Relaxed structures: I4/mmm Rb2HgO2(001) on P63/mmc BN(0001)

5 cells of Rb2HgO2(001) on 15 of BN(0001), with [120] along [7-5-20]; the film is strained by +0.6% and −3.2% in the plane and +0.8% along its normal. The learned potential PET-MAD placed the film on the substrate, for up to three pairs of terminations. DFT then relaxed up to 6 Å on each side of the interface, with the rest of the substrate held and the rest of the film rigid, and the same atoms of each slab alone.

The interface (90 B, 15 Hg, 90 N, 30 O and 30 Rb atoms), relaxed in r2SCAN+rVV10:
255
Lattice="-2.5023 8.6682 0 -8.758 -2.1671 0 0 0 53.76" pbc="T T F"
N -7.49 -1.444 7.335
B -8.741 -0.722 7.335
B -6.239 -0.722 7.335
B -3.737 -0.722 7.335
N -8.741 0.723 7.335
N -6.239 0.723 7.335
N -3.737 0.723 7.335
N -1.235 0.723 7.335
B -7.49 1.445 7.335
B -4.988 1.445 7.335
B -2.486 1.445 7.335
N -9.993 2.89 7.335
N -7.49 2.89 7.335
N -4.988 2.89 7.335
N -2.486 2.89 7.335
B -8.741 3.612 7.335
B -6.239 3.612 7.335
B -3.737 3.612 7.335
B -1.234 3.612 7.335
N -8.741 5.057 7.335
N -6.239 5.057 7.335
N -3.737 5.057 7.335
B -9.992 5.779 7.335
B -7.49 5.779 7.335
B -4.988 5.779 7.335
B -2.486 5.779 7.335
N -7.49 7.224 7.335
N -4.988 7.224 7.335
N -2.486 7.224 7.335
B -3.737 7.946 7.335
B -7.516 -1.454 10.658
N -8.768 -0.732 10.658
N -6.265 -0.732 10.658
N -3.763 -0.732 10.658
B -8.768 0.713 10.658
B -6.265 0.713 10.658
B -3.763 0.713 10.658
B -1.261 0.713 10.658
N -7.517 1.436 10.658
N -5.014 1.436 10.658
N -2.512 1.436 10.658
B -10.019 2.88 10.658
B -7.516 2.88 10.658
B -5.014 2.88 10.658
B -2.512 2.88 10.658
N -8.768 3.603 10.658
N -6.265 3.603 10.658
N -3.763 3.603 10.658
N -1.261 3.603 10.658
B -8.768 5.047 10.658
B -6.265 5.047 10.658
B -3.763 5.047 10.658
N -10.019 5.77 10.658
N -7.517 5.77 10.658
N -5.014 5.77 10.658
N -2.512 5.77 10.658
B -7.516 7.214 10.658
B -5.014 7.214 10.658
B -2.512 7.214 10.658
N -3.763 7.937 10.658
N -7.507 -1.445 14.027
B -8.758 -0.722 14.027
B -6.256 -0.722 14.027
B -3.753 -0.722 14.027
N -8.758 0.722 14.027
N -6.256 0.722 14.027
N -3.753 0.722 14.027
N -1.251 0.722 14.027
B -7.507 1.445 14.027
B -5.005 1.445 14.027
B -2.502 1.445 14.027
N -10.009 2.889 14.027
N -7.507 2.889 14.027
N -5.005 2.889 14.027
N -2.502 2.889 14.027
B -8.758 3.612 14.027
B -6.256 3.612 14.027
B -3.753 3.612 14.027
B -1.251 3.612 14.027
N -8.758 5.056 14.027
N -6.256 5.056 14.027
N -3.753 5.056 14.027
B -10.009 5.779 14.027
B -7.507 5.779 14.027
B -5.005 5.779 14.027
B -2.502 5.779 14.027
N -7.507 7.223 14.027
N -5.005 7.223 14.027
N -2.502 7.223 14.027
B -3.753 7.946 14.027
B -7.507 -1.445 17.263
N -8.758 -0.722 17.263
N -6.256 -0.722 17.263
N -3.753 -0.722 17.263
B -8.758 0.722 17.263
B -6.256 0.722 17.263
B -3.753 0.722 17.263
B -1.251 0.722 17.263
N -7.507 1.445 17.263
N -5.005 1.445 17.263
N -2.502 1.445 17.263
B -10.009 2.889 17.263
B -7.507 2.889 17.263
B -5.005 2.889 17.263
B -2.502 2.889 17.263
N -8.758 3.612 17.263
N -6.256 3.612 17.263
N -3.753 3.612 17.263
N -1.251 3.612 17.263
B -8.758 5.056 17.263
B -6.256 5.056 17.263
B -3.753 5.056 17.263
N -10.009 5.779 17.263
N -7.507 5.779 17.263
N -5.005 5.779 17.263
N -2.502 5.779 17.263
B -7.507 7.223 17.263
B -5.005 7.223 17.263
B -2.502 7.223 17.263
N -3.753 7.946 17.263
N -7.515 -1.451 20.603
B -8.766 -0.728 20.603
B -6.264 -0.728 20.603
B -3.762 -0.728 20.603
N -8.766 0.716 20.604
N -6.264 0.717 20.603
N -3.762 0.716 20.603
N -1.259 0.716 20.603
B -7.515 1.439 20.604
B -5.013 1.439 20.603
B -2.51 1.439 20.603
N -10.017 2.884 20.605
N -7.515 2.884 20.606
N -5.013 2.884 20.604
N -2.51 2.883 20.604
B -8.766 3.606 20.605
B -6.264 3.606 20.605
B -3.761 3.606 20.605
B -1.259 3.606 20.604
N -8.766 5.051 20.606
N -6.264 5.051 20.605
N -3.762 5.05 20.606
B -10.017 5.773 20.604
B -7.515 5.773 20.605
B -5.013 5.773 20.605
B -2.51 5.773 20.605
N -7.515 7.217 20.604
N -5.013 7.218 20.604
N -2.51 7.218 20.605
B -3.762 7.94 20.604
B -7.55 -1.469 23.946
N -8.802 -0.748 23.926
N -6.297 -0.748 23.925
N -3.796 -0.749 23.94
B -8.802 0.696 23.927
B -6.297 0.696 23.924
B -3.798 0.697 23.934
B -1.293 0.695 23.911
N -7.549 1.42 23.935
N -5.048 1.418 23.917
N -2.545 1.419 23.932
B -10.052 2.861 23.95
B -7.549 2.866 23.937
B -5.047 2.861 23.937
B -2.544 2.865 23.935
N -6.298 3.585 23.949
N -3.796 3.586 23.944
N -1.293 3.585 23.93
B -8.799 5.031 23.942
B -3.795 5.031 23.937
N -10.052 5.752 23.949
N -7.549 5.754 23.929
N -2.545 5.754 23.945
B -7.55 7.197 23.913
B -5.045 7.197 23.948
B -2.547 7.198 23.93
N -3.796 7.92 23.917
N -8.801 3.586 23.951
B -6.299 5.03 23.951
N -5.047 5.752 23.955
Rb -1.716 1.382 27.152
Rb -7.479 1.819 27.174
Rb -4.488 4.417 27.153
Rb -10.236 4.838 27.153
Rb -7.236 7.448 27.154
O -7.603 -1.006 27.568
O -4.598 1.599 27.568
O -1.603 4.196 27.573
O -7.359 4.636 27.575
O -4.355 7.233 27.57
Hg -7.61 -1.01 29.535
Hg -4.603 1.595 29.535
Hg -1.61 4.194 29.54
Hg -7.363 4.632 29.541
Hg -4.361 7.228 29.537
O -7.617 -1.011 31.503
O -4.613 1.59 31.503
O -1.613 4.191 31.507
O -7.367 4.625 31.509
O -4.365 7.225 31.505
Rb -1.736 1.374 31.941
Rb -7.491 1.808 31.941
Rb -4.488 4.408 31.941
Rb -10.244 4.841 31.941
Rb -7.241 7.442 31.941
Rb -7.618 -1.01 34.291
Rb -4.615 1.59 34.291
Rb -1.612 4.191 34.291
Rb -7.367 4.624 34.291
Rb -4.365 7.225 34.291
O -1.737 1.372 34.728
O -7.492 1.806 34.728
O -4.489 4.406 34.728
O -10.245 4.84 34.728
O -7.242 7.44 34.728
Hg -1.738 1.372 36.712
Hg -7.493 1.806 36.712
Hg -4.49 4.406 36.712
Hg -10.246 4.839 36.712
Hg -7.243 7.44 36.712
O -1.736 1.373 38.697
O -7.492 1.806 38.697
O -4.489 4.406 38.697
O -10.244 4.84 38.697
O -7.241 7.44 38.697
Rb -7.616 -1.01 39.132
Rb -4.613 1.591 39.132
Rb -1.611 4.191 39.132
Rb -7.366 4.625 39.132
Rb -4.363 7.225 39.132
Rb -1.737 1.374 41.482
Rb -7.492 1.807 41.482
Rb -4.49 4.408 41.482
Rb -10.245 4.841 41.482
Rb -7.242 7.441 41.482
O -7.617 -1.011 41.919
O -4.615 1.589 41.919
O -1.612 4.189 41.919
O -7.367 4.623 41.919
O -4.364 7.223 41.919
Hg -7.615 -1.008 43.887
Hg -4.613 1.593 43.887
Hg -1.61 4.193 43.887
Hg -7.365 4.626 43.887
Hg -4.363 7.227 43.887
O -7.61 -1.004 45.857
O -4.607 1.596 45.857
O -1.604 4.196 45.857
O -7.359 4.63 45.857
O -4.357 7.23 45.857
Rb -1.732 1.379 46.382
Rb -7.487 1.813 46.382
Rb -4.484 4.413 46.382
Rb -10.239 4.847 46.382
Rb -7.237 7.447 46.382

The strained slab of I4/mmm Rb2HgO2(001) alone (15 Hg, 30 O and 30 Rb atoms), relaxed in r2SCAN+rVV10:
75
Lattice="-2.5023 8.6682 0 -8.758 -2.1671 0 0 0 33.6" pbc="T T F"
Rb -1.731 1.378 7.189
Rb -7.488 1.812 7.189
Rb -4.484 4.412 7.19
Rb -10.239 4.846 7.188
Rb -7.235 7.446 7.189
O -7.61 -1.004 7.655
O -4.607 1.596 7.655
O -1.604 4.197 7.655
O -7.36 4.63 7.655
O -4.357 7.23 7.655
Hg -7.616 -1.01 9.623
Hg -4.613 1.59 9.623
Hg -1.61 4.191 9.623
Hg -7.366 4.624 9.623
Hg -4.363 7.225 9.623
O -7.622 -1.016 11.59
O -4.619 1.585 11.591
O -1.617 4.185 11.59
O -7.372 4.618 11.59
O -4.369 7.219 11.591
Rb -1.74 1.369 12.038
Rb -7.495 1.802 12.038
Rb -4.492 4.403 12.038
Rb -10.247 4.836 12.038
Rb -7.245 7.436 12.038
Rb -7.621 -1.016 14.388
Rb -4.619 1.585 14.388
Rb -1.616 4.185 14.388
Rb -7.371 4.619 14.388
Rb -4.368 7.219 14.388
O -1.741 1.367 14.825
O -7.496 1.8 14.825
O -4.493 4.401 14.825
O -10.249 4.834 14.825
O -7.246 7.434 14.825
Hg -1.742 1.367 16.809
Hg -7.497 1.8 16.809
Hg -4.494 4.401 16.809
Hg -10.249 4.834 16.809
Hg -7.247 7.434 16.809
O -1.74 1.367 18.794
O -7.495 1.8 18.794
O -4.493 4.401 18.794
O -10.248 4.834 18.794
O -7.245 7.435 18.794
Rb -7.62 -1.015 19.228
Rb -4.617 1.585 19.228
Rb -1.615 4.186 19.228
Rb -7.37 4.619 19.228
Rb -4.367 7.22 19.228
Rb -1.741 1.368 21.578
Rb -7.496 1.802 21.578
Rb -4.494 4.402 21.578
Rb -10.249 4.835 21.578
Rb -7.246 7.436 21.578
O -7.621 -1.017 22.015
O -4.618 1.583 22.015
O -1.616 4.184 22.015
O -7.371 4.617 22.015
O -4.368 7.218 22.015
Hg -7.619 -1.013 23.984
Hg -4.617 1.587 23.984
Hg -1.614 4.187 23.984
Hg -7.369 4.621 23.984
Hg -4.366 7.221 23.984
O -7.613 -1.01 25.953
O -4.611 1.591 25.953
O -1.608 4.191 25.953
O -7.363 4.624 25.953
O -4.36 7.225 25.953
Rb -1.735 1.374 26.479
Rb -7.49 1.807 26.479
Rb -4.488 4.408 26.479
Rb -10.243 4.841 26.479
Rb -7.24 7.442 26.479
